Relaxed structures from a DFT study of these cases:
- HfCl4 adsorbed on a full inhibitor layer of methanesulfonic acid (bound by MeSO3H → CH3SO3* + ½ H2; 5.7 per nm²) on bare Ru(0001)
- the reaction [CH3O3S]* + HfCl4 → Cl* + [CH3O3S]HfCl3* at a full inhibitor layer of methanesulfonic acid (bound by MeSO3H → CH3SO3* + ½ H2; 5.7 per nm²) on bare Ru(0001)
- the reaction HfCl4 → HfCl3* + Cl* at a full inhibitor layer of methanesulfonic acid (bound by MeSO3H → CH3SO3* + ½ H2; 5.7 per nm²) on bare Ru(0001)
- HfCl4 adsorbed on a full inhibitor layer of methanesulfonic acid (bound by MeSO3H → CH3SO3* + ½ H2; 5.7 per nm²), less one molecule per cell, on bare Ru(0001)
- the reaction [CH3O3S]* + HfCl4 → Cl* + [CH3O3S]HfCl3* at a full inhibitor layer of methanesulfonic acid (bound by MeSO3H → CH3SO3* + ½ H2; 5.7 per nm²), less one molecule per cell, on bare Ru(0001)
- the reaction HfCl4 → HfCl3* + Cl* at a full inhibitor layer of methanesulfonic acid (bound by MeSO3H → CH3SO3* + ½ H2; 5.7 per nm²), less one molecule per cell, on bare Ru(0001)

They can include metastable forms and reference structures, such as a clean host or a free molecule. Learned potentials proposed many of the starting structures, and made any amorphous part.

A slab (C9Cl4H27HfO27Ru100S9), relaxed in r2SCAN+rVV10 with the first 50 atoms held:
177
Lattice="13.485 0 0 -6.7425 11.6784 0 0 0 30" pbc="T T F"
Ru 0 1.557 6
Ru 2.697 1.557 6
Ru 5.394 1.557 6
Ru 8.091 1.557 6
Ru 10.788 1.557 6
Ru -1.349 3.893 6
Ru 1.348 3.893 6
Ru 4.045 3.893 6
Ru 6.742 3.893 6
Ru 9.439 3.893 6
Ru -2.697 6.229 6
Ru 0 6.229 6
Ru 2.697 6.229 6
Ru 5.394 6.229 6
Ru 8.091 6.229 6
Ru -4.046 8.564 6
Ru -1.349 8.564 6
Ru 1.348 8.564 6
Ru 4.045 8.564 6
Ru 6.742 8.564 6
Ru -5.394 10.9 6
Ru -2.697 10.9 6
Ru 0 10.9 6
Ru 2.697 10.9 6
Ru 5.394 10.9 6
Ru 1.348 0.779 8.126
Ru 4.045 0.779 8.126
Ru 6.742 0.779 8.126
Ru 9.439 0.779 8.126
Ru 12.136 0.779 8.126
Ru 0 3.114 8.126
Ru 2.697 3.114 8.126
Ru 5.394 3.114 8.126
Ru 8.091 3.114 8.126
Ru 10.788 3.114 8.126
Ru -1.349 5.45 8.126
Ru 1.348 5.45 8.126
Ru 4.045 5.45 8.126
Ru 6.742 5.45 8.126
Ru 9.439 5.45 8.126
Ru -2.697 7.786 8.126
Ru 0 7.786 8.126
Ru 2.697 7.786 8.126
Ru 5.394 7.786 8.126
Ru 8.091 7.786 8.126
Ru -4.046 10.121 8.126
Ru -1.349 10.121 8.126
Ru 1.348 10.121 8.126
Ru 4.045 10.121 8.126
Ru 6.742 10.121 8.126
Ru 5.402 1.539 10.25
Ru 1.346 3.898 10.236
Ru 4.043 3.889 10.217
Ru 6.755 3.887 10.242
Ru 2.691 6.237 10.246
Ru 5.396 6.243 10.248
Ru 2.704 1.546 10.253
Ru 0.005 1.551 10.257
Ru 8.085 1.557 10.265
Ru 10.789 1.556 10.26
Ru -1.355 3.896 10.254
Ru 9.433 3.887 10.263
Ru -2.697 6.229 10.254
Ru -0.006 6.23 10.256
Ru 8.091 6.23 10.26
Ru -4.046 8.564 10.26
Ru -1.348 8.583 10.275
Ru 1.352 8.567 10.262
Ru 4.055 8.564 10.277
Ru 6.738 8.562 10.281
Ru -5.396 10.9 10.267
Ru -2.681 10.895 10.279
Ru -0.009 10.893 10.276
Ru 2.703 10.896 10.258
Ru 5.395 10.895 10.265
Ru 2.695 3.132 12.243
Ru 5.399 3.124 12.239
Ru 4.065 5.428 12.24
Ru 1.357 0.783 12.298
Ru 4.073 0.794 12.313
Ru 6.732 0.787 12.286
Ru 9.431 0.791 12.279
Ru 12.152 0.775 12.289
Ru 0.002 3.128 12.263
Ru 8.076 3.107 12.324
Ru 10.783 3.11 12.295
Ru -1.346 5.444 12.287
Ru 1.354 5.442 12.277
Ru 6.713 5.434 12.266
Ru 9.427 5.443 12.285
Ru -2.693 7.785 12.278
Ru 0.01 7.789 12.288
Ru 2.716 7.773 12.302
Ru 5.397 7.768 12.336
Ru 8.087 7.78 12.309
Ru -4.035 10.126 12.281
Ru 1.35 10.127 12.282
Ru 4.057 10.119 12.308
Ru 6.741 10.124 12.312
Ru -1.337 10.134 12.402
Cl 5.279 4.573 14.131
O 2.671 3.127 14.346
O 9.405 0.686 14.427
O -0.105 3.106 14.4
O 1.375 5.54 14.423
O 9.541 5.506 14.416
O -2.689 7.606 14.377
O 0.164 7.684 14.421
O -4.126 10.098 14.389
O 1.466 10.243 14.397
O 12.232 0.922 14.461
O 1.522 0.952 14.5
O 3.961 1.055 14.493
O 10.934 2.994 14.502
O 8.086 3.318 14.473
O -1.486 5.492 14.456
O 2.611 7.643 14.503
O 8.129 7.979 14.492
O 6.896 10.082 14.494
O 3.912 10.25 14.49
O -1.293 10.203 14.629
O 5.417 7.425 14.707
S -2.717 6.213 14.844
S 2.714 1.743 14.861
S -1.28 2.342 14.855
S 1.357 6.947 14.874
S -5.331 9.401 14.881
S 2.664 10.949 14.86
O 6.75 1.745 15.782
S 7.573 2.919 15.776
S 5.385 7.187 16.119
S -1.237 9.947 16.096
H 9.574 1.931 16.316
O 6.904 4.1 16.431
H 3.662 8.613 16.479
O -2.079 8.849 16.545
H 5.213 9.466 16.492
H 5.274 0.581 16.601
C 2.66 2.015 16.597
C -1.117 2.348 16.61
O 4.599 6.001 16.598
C -2.779 6.188 16.591
C 1.264 6.903 16.622
C -5.172 9.526 16.623
O 0.116 9.856 16.621
C 2.593 11.034 16.612
H -3.006 11.341 16.586
H 1.926 2.806 16.743
H -0.221 1.774 16.836
C 8.965 2.674 16.814
O 6.715 6.949 16.767
H 3.642 2.356 16.917
H -1.005 3.381 16.934
H 9.488 3.621 16.894
H -2.694 5.146 16.89
H 0.429 6.249 16.869
H -3.743 6.591 16.896
C 4.676 8.595 16.864
H -4.152 9.205 16.855
H -5.314 10.579 16.861
C -1.966 11.342 16.89
H 1.738 11.658 16.856
H 2.2 6.5 17.003
H -1.978 6.812 16.975
H 1.048 7.921 16.956
H 2.407 10.048 17.016
H 3.54 11.447 16.956
H 2.382 1.109 17.127
H 11.498 1.889 17.069
H 7.576 8.901 17.114
H 8.607 2.35 17.79
H 4.709 8.481 17.946
Hf 6.15 5.21 18.021
H -1.878 11.157 17.96
Cl 5.09 3.242 18.805
Cl 8.277 5.234 19.05
Cl 5.148 6.613 19.678

A slab (C8Cl4H24HfO24Ru100S8), relaxed in r2SCAN+rVV10 with the first 50 atoms held:
169
Lattice="13.485 0 0 -6.7425 11.6784 0 0 0 30" pbc="T T F"
Ru 0 1.557 6
Ru 2.697 1.557 6
Ru 5.394 1.557 6
Ru 8.091 1.557 6
Ru 10.788 1.557 6
Ru -1.349 3.893 6
Ru 1.348 3.893 6
Ru 4.045 3.893 6
Ru 6.742 3.893 6
Ru 9.439 3.893 6
Ru -2.697 6.229 6
Ru 0 6.229 6
Ru 2.697 6.229 6
Ru 5.394 6.229 6
Ru 8.091 6.229 6
Ru -4.046 8.564 6
Ru -1.349 8.564 6
Ru 1.348 8.564 6
Ru 4.045 8.564 6
Ru 6.742 8.564 6
Ru -5.394 10.9 6
Ru -2.697 10.9 6
Ru 0 10.9 6
Ru 2.697 10.9 6
Ru 5.394 10.9 6
Ru 1.348 0.779 8.126
Ru 4.045 0.779 8.126
Ru 6.742 0.779 8.126
Ru 9.439 0.779 8.126
Ru 12.136 0.779 8.126
Ru 0 3.114 8.126
Ru 2.697 3.114 8.126
Ru 5.394 3.114 8.126
Ru 8.091 3.114 8.126
Ru 10.788 3.114 8.126
Ru -1.349 5.45 8.126
Ru 1.348 5.45 8.126
Ru 4.045 5.45 8.126
Ru 6.742 5.45 8.126
Ru 9.439 5.45 8.126
Ru -2.697 7.786 8.126
Ru 0 7.786 8.126
Ru 2.697 7.786 8.126
Ru 5.394 7.786 8.126
Ru 8.091 7.786 8.126
Ru -4.046 10.121 8.126
Ru -1.349 10.121 8.126
Ru 1.348 10.121 8.126
Ru 4.045 10.121 8.126
Ru 6.742 10.121 8.126
Ru 0.005 1.555 10.262
Ru 2.7 1.553 10.258
Ru 5.394 1.555 10.263
Ru 8.095 1.553 10.26
Ru 10.786 1.555 10.262
Ru -1.347 3.896 10.261
Ru 1.351 3.891 10.252
Ru 4.047 3.892 10.258
Ru 6.745 3.894 10.26
Ru 9.442 3.894 10.252
Ru -2.694 6.231 10.258
Ru -0.003 6.228 10.26
Ru 2.7 6.226 10.261
Ru 5.395 6.228 10.258
Ru 8.093 6.228 10.258
Ru -4.042 8.563 10.263
Ru -1.35 8.57 10.253
Ru 1.349 8.566 10.263
Ru 4.047 8.564 10.257
Ru 6.742 8.564 10.261
Ru -5.39 10.904 10.26
Ru -2.689 10.899 10.253
Ru -0.003 10.894 10.253
Ru 2.694 10.9 10.258
Ru 5.394 10.899 10.252
Ru 1.352 0.776 12.297
Ru 4.063 0.757 12.296
Ru 6.733 0.759 12.291
Ru 9.441 0.777 12.297
Ru 12.146 0.771 12.284
Ru 0.004 3.122 12.284
Ru 2.701 3.122 12.283
Ru 5.397 3.114 12.289
Ru 8.104 3.116 12.279
Ru 10.781 3.11 12.285
Ru -1.346 5.449 12.296
Ru 1.348 5.439 12.28
Ru 4.045 5.438 12.289
Ru 9.433 5.446 12.283
Ru 6.755 5.451 12.288
Ru -2.685 7.807 12.296
Ru -0.009 7.804 12.291
Ru 2.7 7.783 12.288
Ru 5.388 7.792 12.289
Ru 8.091 7.784 12.289
Ru -4.021 10.119 12.291
Ru -1.346 10.12 12.271
Ru 1.326 10.118 12.297
Ru 4.055 10.114 12.282
Ru 6.737 10.127 12.28
O 2.732 2.998 14.449
O 8.013 3.029 14.439
O 9.529 5.532 14.448
O 1.323 5.563 14.441
O 6.862 10.09 14.442
O 3.936 10.151 14.447
O 9.468 0.61 14.513
O 3.934 0.84 14.484
O 1.487 0.882 14.514
O 6.742 0.912 14.476
O 12.197 0.916 14.463
O 10.885 2.996 14.464
O -0.143 3.091 14.463
O 5.557 3.053 14.498
O -1.5 5.511 14.512
O 4.198 5.47 14.473
O 6.655 5.567 14.472
O 5.342 7.646 14.473
O -2.689 7.651 14.485
O 0.123 7.722 14.475
O 2.57 7.679 14.497
O 8.07 7.951 14.496
O -4.154 10.048 14.475
O 1.466 10.189 14.486
S -1.344 2.334 14.849
S 2.726 1.589 14.868
S 6.787 2.332 14.858
S -2.732 6.231 14.868
S 5.399 6.227 14.857
S 1.331 6.973 14.858
S -5.406 9.376 14.858
S 2.719 10.861 14.868
Cl -1.345 10.115 16.432
C 2.769 1.656 16.629
C -1.343 2.335 16.615
C 6.864 2.337 16.619
C -2.809 6.231 16.629
C 5.401 6.228 16.623
C 1.296 6.91 16.619
C -5.443 9.438 16.619
C 2.76 10.791 16.629
H 7.804 1.872 16.907
H 3.63 2.261 16.908
H 0.428 6.321 16.908
H -3.764 6.672 16.911
H 2.852 9.743 16.908
H -5.515 10.483 16.91
H 2.864 0.643 17.013
H -0.576 1.639 16.95
H 6.022 1.764 17.003
H 11.157 2.019 16.951
H 1.852 2.13 16.974
H -1.123 3.347 16.95
H 6.834 3.371 16.956
H -2.757 5.2 16.971
H 5.194 5.214 16.959
H 2.21 6.428 16.959
H 6.383 6.555 16.958
H -1.979 6.821 17.013
H 4.627 6.914 16.96
H 1.211 7.926 16.999
H 7.165 8.89 16.959
H -4.523 8.999 16.998
H 1.836 11.217 17.017
H 3.63 11.348 16.971
Hf -1.343 10.118 18.714
Cl 6.938 0 19.491
Cl -0.761 8.007 19.495
Cl -3.462 10.67 19.496

A slab (C8Cl4H24HfO24Ru100S8), relaxed in r2SCAN+rVV10 with the first 50 atoms held:
169
Lattice="13.485 0 0 -6.7425 11.6784 0 0 0 30" pbc="T T F"
Ru 0 1.557 6
Ru 2.697 1.557 6
Ru 5.394 1.557 6
Ru 8.091 1.557 6
Ru 10.788 1.557 6
Ru -1.349 3.893 6
Ru 1.348 3.893 6
Ru 4.045 3.893 6
Ru 6.742 3.893 6
Ru 9.439 3.893 6
Ru -2.697 6.229 6
Ru 0 6.229 6
Ru 2.697 6.229 6
Ru 5.394 6.229 6
Ru 8.091 6.229 6
Ru -4.046 8.564 6
Ru -1.349 8.564 6
Ru 1.348 8.564 6
Ru 4.045 8.564 6
Ru 6.742 8.564 6
Ru -5.394 10.9 6
Ru -2.697 10.9 6
Ru 0 10.9 6
Ru 2.697 10.9 6
Ru 5.394 10.9 6
Ru 1.348 0.779 8.126
Ru 4.045 0.779 8.126
Ru 6.742 0.779 8.126
Ru 9.439 0.779 8.126
Ru 12.136 0.779 8.126
Ru 0 3.114 8.126
Ru 2.697 3.114 8.126
Ru 5.394 3.114 8.126
Ru 8.091 3.114 8.126
Ru 10.788 3.114 8.126
Ru -1.349 5.45 8.126
Ru 1.348 5.45 8.126
Ru 4.045 5.45 8.126
Ru 6.742 5.45 8.126
Ru 9.439 5.45 8.126
Ru -2.697 7.786 8.126
Ru 0 7.786 8.126
Ru 2.697 7.786 8.126
Ru 5.394 7.786 8.126
Ru 8.091 7.786 8.126
Ru -4.046 10.121 8.126
Ru -1.349 10.121 8.126
Ru 1.348 10.121 8.126
Ru 4.045 10.121 8.126
Ru 6.742 10.121 8.126
Ru 0.009 1.551 10.247
Ru 10.781 1.553 10.245
Ru -1.346 3.9 10.246
Ru 2.699 1.556 10.261
Ru 5.393 1.556 10.264
Ru 8.092 1.554 10.262
Ru 1.352 3.892 10.257
Ru 4.045 3.892 10.262
Ru 6.744 3.893 10.263
Ru 9.439 3.895 10.254
Ru -2.695 6.23 10.26
Ru -0.002 6.228 10.264
Ru 2.698 6.227 10.264
Ru 5.394 6.228 10.26
Ru 8.093 6.228 10.261
Ru -4.041 8.562 10.265
Ru -1.351 8.569 10.257
Ru 1.349 8.566 10.266
Ru 4.046 8.564 10.26
Ru 6.743 8.564 10.262
Ru -5.391 10.902 10.263
Ru -2.688 10.899 10.254
Ru -0.002 10.893 10.256
Ru 2.696 10.898 10.26
Ru 5.395 10.896 10.255
Ru 1.343 0.779 12.301
Ru 4.056 0.763 12.298
Ru 6.733 0.76 12.294
Ru 9.445 0.784 12.295
Ru 12.141 0.804 12.266
Ru -0.023 3.102 12.269
Ru 2.692 3.124 12.296
Ru 5.396 3.113 12.294
Ru 8.109 3.113 12.289
Ru 10.813 3.094 12.267
Ru -1.344 5.44 12.299
Ru 1.342 5.435 12.292
Ru 4.044 5.439 12.294
Ru 9.436 5.438 12.29
Ru 6.755 5.451 12.293
Ru -2.685 7.796 12.303
Ru -0.008 7.804 12.297
Ru 2.699 7.785 12.294
Ru 5.389 7.794 12.29
Ru 8.094 7.785 12.294
Ru -4.02 10.118 12.291
Ru -1.345 10.12 12.271
Ru 1.335 10.121 12.305
Ru 4.061 10.122 12.292
Ru 6.739 10.134 12.291
Cl 12.129 2.318 14.233
O 9.522 0.657 14.495
O 3.887 0.849 14.473
O 1.428 0.908 14.517
O 6.741 0.907 14.481
O 2.684 3.008 14.479
O 5.554 3.048 14.494
O 8.012 3.025 14.454
O -1.502 5.434 14.51
O 4.199 5.476 14.48
O 9.535 5.475 14.46
O 1.317 5.565 14.46
O 6.655 5.572 14.478
O -2.676 7.592 14.491
O 0.118 7.723 14.485
O 2.567 7.682 14.492
O 5.343 7.653 14.465
O 8.079 7.954 14.499
O -4.141 10.051 14.47
O 6.873 10.095 14.459
O 1.508 10.23 14.499
O 3.978 10.2 14.472
S 2.681 1.591 14.881
S 6.782 2.328 14.866
S -2.722 6.172 14.879
S 5.399 6.237 14.861
S 1.33 6.979 14.869
S -5.392 9.379 14.864
S 2.756 10.913 14.878
C 2.75 1.603 16.642
C 6.838 2.331 16.626
C -2.792 6.176 16.638
C 5.401 6.26 16.626
C 1.316 6.936 16.631
C -5.401 9.437 16.625
C 2.782 10.9 16.64
H 7.768 1.852 16.923
H 3.58 2.247 16.925
H 0.43 6.385 16.938
H -3.747 6.615 16.918
H -5.471 10.486 16.907
H 2.919 0.58 16.974
H 5.976 1.781 16.997
H 1.81 1.997 17.018
H 6.833 3.367 16.96
H -2.729 5.145 16.979
H 5.207 5.248 16.976
H 2.211 6.411 16.958
H 6.38 6.605 16.954
H -1.961 6.771 17.012
H 4.622 6.946 16.952
H 1.291 7.961 16.996
H 7.207 8.9 16.977
H -4.473 8.99 16.98
H 2.969 9.88 16.968
H 1.824 11.267 17
H 3.595 11.549 16.957
Cl -0.237 3.611 17.405
O -0.224 0.524 18.357
Cl 9.886 2.902 18.549
O 5.436 9.962 18.476
Hf 12.098 2.25 18.896
S 5.762 11.163 19.165
O 11.354 0.291 19.675
H -5.797 10.299 20.154
C 6.792 10.782 20.541
Cl -0.634 2.973 20.973
H 0.291 0.023 21.071
H 6.238 10.096 21.179

A slab (C8Cl4H24HfO24Ru100S8), relaxed in r2SCAN+rVV10 with the first 50 atoms held:
169
Lattice="13.485 0 0 -6.7425 11.6784 0 0 0 30" pbc="T T F"
Ru 0 1.557 6
Ru 2.697 1.557 6
Ru 5.394 1.557 6
Ru 8.091 1.557 6
Ru 10.788 1.557 6
Ru -1.349 3.893 6
Ru 1.348 3.893 6
Ru 4.045 3.893 6
Ru 6.742 3.893 6
Ru 9.439 3.893 6
Ru -2.697 6.229 6
Ru 0 6.229 6
Ru 2.697 6.229 6
Ru 5.394 6.229 6
Ru 8.091 6.229 6
Ru -4.046 8.564 6
Ru -1.349 8.564 6
Ru 1.348 8.564 6
Ru 4.045 8.564 6
Ru 6.742 8.564 6
Ru -5.394 10.9 6
Ru -2.697 10.9 6
Ru 0 10.9 6
Ru 2.697 10.9 6
Ru 5.394 10.9 6
Ru 1.348 0.779 8.126
Ru 4.045 0.779 8.126
Ru 6.742 0.779 8.126
Ru 9.439 0.779 8.126
Ru 12.136 0.779 8.126
Ru 0 3.114 8.126
Ru 2.697 3.114 8.126
Ru 5.394 3.114 8.126
Ru 8.091 3.114 8.126
Ru 10.788 3.114 8.126
Ru -1.349 5.45 8.126
Ru 1.348 5.45 8.126
Ru 4.045 5.45 8.126
Ru 6.742 5.45 8.126
Ru 9.439 5.45 8.126
Ru -2.697 7.786 8.126
Ru 0 7.786 8.126
Ru 2.697 7.786 8.126
Ru 5.394 7.786 8.126
Ru 8.091 7.786 8.126
Ru -4.046 10.121 8.126
Ru -1.349 10.121 8.126
Ru 1.348 10.121 8.126
Ru 4.045 10.121 8.126
Ru 6.742 10.121 8.126
Ru 0.008 1.549 10.248
Ru 10.781 1.551 10.247
Ru -1.347 3.899 10.241
Ru 2.699 1.553 10.261
Ru 5.392 1.555 10.264
Ru 8.095 1.553 10.265
Ru 1.353 3.892 10.251
Ru 4.046 3.892 10.259
Ru 6.744 3.892 10.262
Ru 9.437 3.894 10.251
Ru -2.696 6.23 10.257
Ru -0.001 6.229 10.26
Ru 2.7 6.229 10.262
Ru 5.395 6.23 10.26
Ru 8.092 6.227 10.256
Ru -4.041 8.562 10.261
Ru -1.351 8.569 10.254
Ru 1.351 8.564 10.263
Ru 4.046 8.568 10.268
Ru 6.74 8.566 10.265
Ru -5.394 10.902 10.268
Ru -2.688 10.9 10.254
Ru -0.003 10.893 10.252
Ru 2.701 10.899 10.265
Ru 5.394 10.896 10.266
Ru 1.341 0.778 12.308
Ru 4.055 0.762 12.304
Ru 6.731 0.758 12.293
Ru 9.447 0.783 12.309
Ru 12.141 0.806 12.276
Ru -0.021 3.108 12.262
Ru 2.692 3.123 12.288
Ru 5.396 3.112 12.293
Ru 8.109 3.111 12.291
Ru 10.808 3.099 12.262
Ru -1.343 5.441 12.292
Ru 1.343 5.435 12.285
Ru 4.045 5.439 12.292
Ru 9.436 5.437 12.288
Ru 6.756 5.45 12.291
Ru -2.684 7.795 12.301
Ru -0.007 7.802 12.296
Ru 2.698 7.784 12.3
Ru 5.389 7.795 12.298
Ru 8.095 7.782 12.284
Ru -4.019 10.117 12.29
Ru -1.346 10.12 12.27
Ru 1.335 10.12 12.292
Ru 4.06 10.122 12.315
Ru 6.739 10.132 12.307
Cl -1.357 2.39 14.227
O 1.317 5.55 14.444
O 1.464 10.219 14.447
O 9.497 0.643 14.549
O 1.43 0.923 14.543
O 3.882 0.855 14.5
O 6.731 0.902 14.477
O 2.687 3.022 14.459
O 5.549 3.047 14.493
O 8.007 3.018 14.459
O -1.489 5.434 14.494
O 4.198 5.468 14.472
O 9.547 5.464 14.458
O 6.656 5.561 14.473
O -2.672 7.587 14.492
O 5.348 7.643 14.484
O 0.113 7.708 14.485
O 2.558 7.672 14.512
O 8.101 7.916 14.459
O -4.114 10.023 14.465
O 6.909 10.058 14.512
O 3.934 10.186 14.556
S 2.687 1.617 14.893
S 6.775 2.323 14.867
S -2.711 6.165 14.875
S 5.4 6.221 14.863
S 1.321 6.96 14.872
S -5.347 9.327 14.87
S 2.69 10.893 14.907
H -0.01 0.414 16.056
H 11.792 0.924 16.303
H 5.518 10.88 16.521
C 12.569 0.239 16.642
C 6.823 2.314 16.626
C -2.756 6.148 16.631
C 5.397 6.209 16.626
C 1.282 6.875 16.631
C -5.277 9.287 16.626
C 2.737 1.702 16.651
C 2.527 10.821 16.666
H 7.743 1.819 16.926
H 3.63 2.263 16.917
H 0.418 6.275 16.912
H -3.717 6.551 16.942
H -4.379 8.738 16.899
H 1.503 11.104 16.897
H 5.952 1.774 16.99
H 1.849 2.227 16.994
H 6.832 3.347 16.969
H -2.662 5.116 16.957
H 5.251 5.181 16.953
H 2.194 6.383 16.962
H 6.356 6.591 16.968
H -1.936 6.756 17.006
H 4.581 6.843 16.965
H 1.201 7.884 17.028
H 7.313 8.796 17.002
H 2.715 9.793 16.968
H -5.222 10.303 17.004
H 2.783 0.691 17.053
H 3.228 11.497 17.145
S 12.911 0.541 18.319
O -0.133 1.999 18.435
Cl 9.621 3.146 18.648
O -6.374 11.287 18.839
O 11.599 0.618 19.067
Cl -0.769 4.838 19.389
Hf 11.714 2.73 19.565
Cl 11.614 2.415 21.848

A slab (C8H24O24Ru100S8), relaxed in r2SCAN+rVV10 with the first 50 atoms held:
164
Lattice="13.485 0 0 -6.7425 11.6784 0 0 0 25" pbc="T T F"
Ru 0 1.557 6
Ru 2.697 1.557 6
Ru 5.394 1.557 6
Ru 8.091 1.557 6
Ru 10.788 1.557 6
Ru -1.349 3.893 6
Ru 1.348 3.893 6
Ru 4.045 3.893 6
Ru 6.742 3.893 6
Ru 9.439 3.893 6
Ru -2.697 6.229 6
Ru 0 6.229 6
Ru 2.697 6.229 6
Ru 5.394 6.229 6
Ru 8.091 6.229 6
Ru -4.046 8.564 6
Ru -1.349 8.564 6
Ru 1.348 8.564 6
Ru 4.045 8.564 6
Ru 6.742 8.564 6
Ru -5.394 10.9 6
Ru -2.697 10.9 6
Ru 0 10.9 6
Ru 2.697 10.9 6
Ru 5.394 10.9 6
Ru 1.348 0.779 8.126
Ru 4.045 0.779 8.126
Ru 6.742 0.779 8.126
Ru 9.439 0.779 8.126
Ru 12.136 0.779 8.126
Ru 0 3.114 8.126
Ru 2.697 3.114 8.126
Ru 5.394 3.114 8.126
Ru 8.091 3.114 8.126
Ru 10.788 3.114 8.126
Ru -1.349 5.45 8.126
Ru 1.348 5.45 8.126
Ru 4.045 5.45 8.126
Ru 6.742 5.45 8.126
Ru 9.439 5.45 8.126
Ru -2.697 7.786 8.126
Ru 0 7.786 8.126
Ru 2.697 7.786 8.126
Ru 5.394 7.786 8.126
Ru 8.091 7.786 8.126
Ru -4.046 10.121 8.126
Ru -1.349 10.121 8.126
Ru 1.348 10.121 8.126
Ru 4.045 10.121 8.126
Ru 6.742 10.121 8.126
Ru 1.347 3.887 10.248
Ru 9.447 3.894 10.248
Ru 5.392 10.904 10.248
Ru 0.001 1.554 10.252
Ru 2.699 1.554 10.261
Ru 5.393 1.556 10.269
Ru 8.094 1.552 10.261
Ru 10.786 1.558 10.252
Ru -1.346 3.894 10.251
Ru 4.046 3.891 10.263
Ru 6.744 3.894 10.262
Ru -2.694 6.231 10.26
Ru -0.005 6.229 10.261
Ru 2.7 6.227 10.262
Ru 5.395 6.228 10.261
Ru 8.094 6.228 10.262
Ru -4.043 8.562 10.269
Ru -1.352 8.569 10.261
Ru 1.35 8.566 10.269
Ru 4.045 8.565 10.262
Ru 6.741 8.563 10.262
Ru -5.39 10.904 10.261
Ru -2.689 10.901 10.261
Ru -0.001 10.893 10.26
Ru 2.695 10.9 10.261
Ru 1.329 0.788 12.299
Ru 4.054 0.767 12.309
Ru 6.736 0.761 12.299
Ru 9.461 0.791 12.299
Ru 12.141 0.802 12.265
Ru -0.019 3.104 12.265
Ru 2.688 3.124 12.292
Ru 5.401 3.114 12.302
Ru 8.116 3.113 12.279
Ru 10.81 3.099 12.266
Ru -1.344 5.425 12.298
Ru 1.34 5.431 12.279
Ru 4.046 5.438 12.294
Ru 9.439 5.435 12.291
Ru 6.756 5.452 12.293
Ru -2.688 7.795 12.308
Ru -0.007 7.801 12.3
Ru 2.697 7.781 12.301
Ru 5.387 7.792 12.293
Ru 8.091 7.788 12.301
Ru -4.024 10.12 12.299
Ru -1.346 10.12 12.278
Ru 1.339 10.121 12.309
Ru 4.062 10.124 12.291
Ru 6.735 10.137 12.28
O 8.044 3.032 14.41
O 1.31 5.533 14.409
O 6.843 10.113 14.41
O 9.544 0.65 14.475
O 1.412 0.925 14.473
O 3.869 0.868 14.472
O 6.774 0.914 14.475
O 2.667 3.018 14.455
O 5.591 3.047 14.509
O -1.505 5.421 14.473
O 4.203 5.461 14.464
O 9.54 5.466 14.452
O 6.659 5.575 14.462
O -2.68 7.58 14.471
O 5.332 7.644 14.461
O 0.108 7.69 14.476
O 2.547 7.65 14.511
O 8.057 7.983 14.512
O -4.173 10.075 14.474
O 1.521 10.231 14.471
O 3.984 10.194 14.453
H 12.153 1.276 14.831
H 11.226 2.828 14.823
H -0.451 2.855 14.821
S 2.658 1.605 14.889
S 6.829 2.333 14.872
S -2.716 6.162 14.887
S 5.398 6.227 14.858
S 1.311 6.934 14.873
S -5.429 9.412 14.873
S 2.766 10.909 14.888
C 12.138 2.322 15.158
C 2.663 1.626 16.64
C 6.978 2.352 16.623
C -2.744 6.157 16.639
C 5.4 6.23 16.619
C 1.252 6.794 16.624
C 7.969 9.535 16.624
C 2.782 10.886 16.639
H 7.969 1.962 16.863
H 3.377 2.387 16.95
H 6.911 3.389 16.946
H 0.419 6.131 16.864
H 2.183 6.334 16.946
H 9.734 6.436 16.943
H 7.107 8.957 16.95
H 3.016 9.867 16.943
H -5.675 10.587 16.863
H 2.978 0.639 16.976
H 1.643 1.839 16.98
S -1.341 2.332 16.966
H -2.462 5.157 16.98
H 5.223 5.21 16.955
H 6.373 6.585 16.951
H -2.016 6.892 16.979
H 4.607 6.894 16.954
H -4.591 9.153 17.049
H 1.788 11.174 16.977
H 3.524 11.612 16.983
H 6.183 1.745 17.05
H 1.123 7.786 17.051
O -0.32 1.355 17.342
O -0.999 3.706 17.332
O 10.788 1.943 17.35
